Relaxed structures from a DFT study of the 180° domain wall on (11-20) in wurtzite Al0.833Sc0.083Ga0.083N

They can include metastable forms and reference structures, such as a clean host or a free molecule. Learned potentials proposed many of the starting structures, and made any amorphous part.

The alloy with the wall at one place (Al100Ga10N120Sc10), relaxed in r2SCAN+rVV10:
240
Lattice="10.0256 0 0 0 10.8971 0 -0.0269 2.7635 23.6717" pbc="T T T"
N 2.782 3.018 0.776
Sc 4.906 3.041 0.791
N 7.748 3.009 0.822
Al 9.727 3.017 0.82
N 0.265 4.779 0.829
Al 7.308 4.85 0.847
N 2.869 8.491 0.817
Al 4.771 8.479 0.827
Al 9.77 8.46 0.805
N 0.336 10.227 0.807
Al 2.255 10.241 0.833
Al 7.256 10.247 0.832
N 5.341 10.256 0.829
Al 2.204 4.798 0.88
N 5.414 4.999 0.857
N 7.848 8.48 0.882
N 0.389 7.46 2.238
N 2.837 0.319 2.341
N 7.826 0.299 2.347
Al 2.236 2.107 2.338
Al 2.264 7.53 2.302
Ga 9.765 0.319 2.36
Al 7.258 2.087 2.417
N 0.331 2.167 2.365
N 2.838 5.714 2.411
N 7.873 5.746 2.397
Al 9.765 5.709 2.369
Al 4.74 5.763 2.385
Al 7.216 7.53 2.379
N 5.323 7.558 2.377
Al 4.734 11.163 2.372
N 5.386 2.009 2.494
N 2.812 8.527 3.821
N 2.829 2.97 3.926
Al 4.742 2.984 3.949
N 5.355 4.793 3.892
Al 7.26 4.815 3.939
Al 4.729 8.463 3.917
Sc 9.805 8.46 3.941
Al 2.275 10.339 3.927
N 7.865 3.011 3.955
Al 9.769 3.019 3.96
N 0.328 4.828 3.959
Al 2.24 4.769 3.953
N 7.727 8.408 3.965
N 5.256 10.261 3.953
Ga 7.21 10.281 3.963
N 0.395 10.418 3.988
N 0.34 2.134 5.532
Al 2.242 2.1 5.52
N 5.337 2.083 5.485
Al 7.246 2.111 5.514
N 2.883 5.527 5.537
Al 4.766 5.636 5.464
N 7.83 5.724 5.508
Al 9.737 5.696 5.544
N 5.247 7.492 5.493
Al 7.206 7.524 5.539
N 2.833 11.187 5.54
Al 4.731 11.197 5.501
N 7.869 11.218 5.545
Al 9.771 11.235 5.535
Sc 2.357 7.513 5.563
N 0.295 7.468 5.653
Al 4.746 2.972 7.027
N 5.403 4.727 6.952
N 5.383 10.315 7.023
N 2.825 2.975 7.115
N 7.867 3 7.07
Al 9.751 3.001 7.094
N 0.292 4.798 7.11
Al 2.198 4.766 7.111
Al 7.278 4.796 7.064
Ga 4.749 8.513 7.116
N 7.826 8.467 7.079
Al 9.737 8.46 7.127
N 0.304 10.28 7.084
Al 2.208 10.318 7.118
Al 7.273 10.286 7.085
N 2.811 8.554 7.266
N 5.41 2.073 8.515
Al 7.285 2.086 8.619
Sc 4.783 5.773 8.607
N 7.813 5.757 8.637
Ga 4.734 11.179 8.636
N 0.283 2.092 8.66
Al 2.18 2.105 8.673
N 2.683 5.741 8.675
Al 9.74 5.745 8.658
N 0.279 7.565 8.7
Al 2.181 7.576 8.737
Al 7.287 7.6 8.679
N 5.411 7.72 8.732
N 2.773 11.214 8.682
N 7.848 11.17 8.664
Al 9.747 11.176 8.653
Sc 4.758 2.951 10.239
N 7.834 3.01 10.195
Al 9.745 2.996 10.238
N 0.218 4.828 10.245
Al 2.123 4.834 10.249
N 5.454 4.834 10.249
Al 7.318 4.84 10.235
N 7.862 8.486 10.246
N 0.327 10.282 10.197
Al 2.226 10.285 10.237
Al 7.244 10.283 10.23
N 2.666 3.022 10.254
N 2.819 8.473 10.284
Al 9.749 8.481 10.252
Al 4.737 8.552 10.268
N 5.34 10.332 10.284
N 0.277 2.091 11.835
Al 2.18 2.091 11.843
Ga 7.264 2.085 11.834
N 2.689 5.739 11.814
N 7.801 5.771 11.838
Al 9.72 5.753 11.822
N 0.299 7.536 11.792
Al 2.193 7.564 11.832
Al 7.258 7.606 11.811
N 5.384 7.747 11.831
N 7.866 11.139 11.8
N 2.827 11.193 11.796
Al 9.748 11.167 11.754
N 5.344 1.997 11.949
Sc 4.769 5.792 11.882
Al 4.726 11.154 11.879
N 0.323 10.174 13.193
Al 9.757 8.442 13.328
N 7.853 8.496 13.348
Al 2.209 10.247 13.305
N 2.75 3.026 13.38
Ga 4.75 3.003 13.442
N 7.833 3.058 13.389
Al 9.734 3.082 13.362
Al 2.176 4.798 13.361
Al 7.268 4.822 13.402
N 0.261 4.854 13.37
N 2.827 8.47 13.368
Al 4.753 8.531 13.397
N 5.361 10.286 13.425
Al 7.277 10.262 13.354
N 5.374 4.776 13.522
N 2.288 11.255 14.877
Al 2.868 2.102 15.03
N 2.326 5.707 15.007
Al 0.4 5.758 15.039
Al 2.911 7.477 14.99
N 4.848 7.525 14.995
Ga 7.926 7.541 15.04
N 9.902 7.553 15.001
Sc 0.19 11.204 14.967
Al 5.487 11.218 15.046
N 7.485 11.214 15.018
N 4.807 2.048 15.127
Al 7.917 2.171 15.053
N 9.813 2.291 15.052
N 7.359 5.725 15.066
Al 5.441 5.752 15.094
N 2.276 8.303 16.53
Al 5.442 8.432 16.535
N 4.944 10.247 16.543
N 2.308 3.032 16.585
Al 5.411 3.039 16.596
N 7.312 3.047 16.601
Al 0.413 3.073 16.604
Al 2.911 4.826 16.571
N 4.81 4.819 16.587
Al 7.947 4.839 16.604
N 9.844 4.869 16.608
Al 0.407 8.4 16.595
N 7.336 8.473 16.633
Sc 2.858 10.272 16.56
Al 7.937 10.262 16.628
N 9.846 10.189 16.735
N 4.784 7.477 18.015
Al 5.414 5.715 18.13
Al 2.894 7.502 18.095
N 7.381 11.242 18.135
N 9.827 2.144 18.159
Al 2.899 2.165 18.172
N 4.802 2.196 18.163
Al 7.93 2.152 18.162
Al 0.415 5.729 18.182
N 2.315 5.7 18.168
N 7.328 5.74 18.16
Al 7.964 7.53 18.161
N 9.856 7.521 18.17
Al 0.394 11.229 18.208
N 2.27 11.312 18.244
Ga 5.428 11.254 18.151
N 2.339 8.548 19.583
Al 0.405 3.03 19.732
N 2.309 3.024 19.738
Al 5.411 3.044 19.736
N 7.321 3.036 19.729
Al 2.912 4.804 19.726
Al 7.919 4.837 19.722
N 9.816 4.827 19.731
N 4.828 4.855 19.709
N 7.456 8.427 19.735
Al 0.415 8.487 19.694
Sc 5.374 8.472 19.714
Ga 7.968 10.305 19.739
Al 2.87 10.368 19.733
N 9.911 10.307 19.773
N 4.756 10.424 19.754
N 2.246 5.583 21.296
Al 0.377 5.696 21.314
Al 5.441 5.715 21.287
N 7.354 5.746 21.296
Al 7.997 7.543 21.308
N 9.938 7.557 21.313
Al 0.428 11.228 21.326
N 2.315 11.222 21.332
Al 5.391 11.255 21.301
N 7.282 11.27 21.284
Al 2.905 13.024 21.305
N 4.803 13.029 21.287
Al 7.93 13.04 21.294
N 9.829 13.023 21.297
N 4.858 7.491 21.449
Sc 2.793 7.552 21.359
N 4.805 4.732 22.724
Al 0.391 3.045 22.845
Al 5.409 3.006 22.822
N 7.331 3.027 22.844
Al 2.895 4.766 22.836
Al 7.89 4.807 22.845
N 7.392 8.461 22.828
N 4.846 10.316 22.834
Ga 7.89 10.307 22.833
N 9.858 10.319 22.838
N 2.307 3.01 22.855
N 9.797 4.816 22.87
Al 0.368 8.54 22.894
Al 5.461 8.553 22.863
Al 2.912 10.325 22.87
N 2.262 8.607 23.014
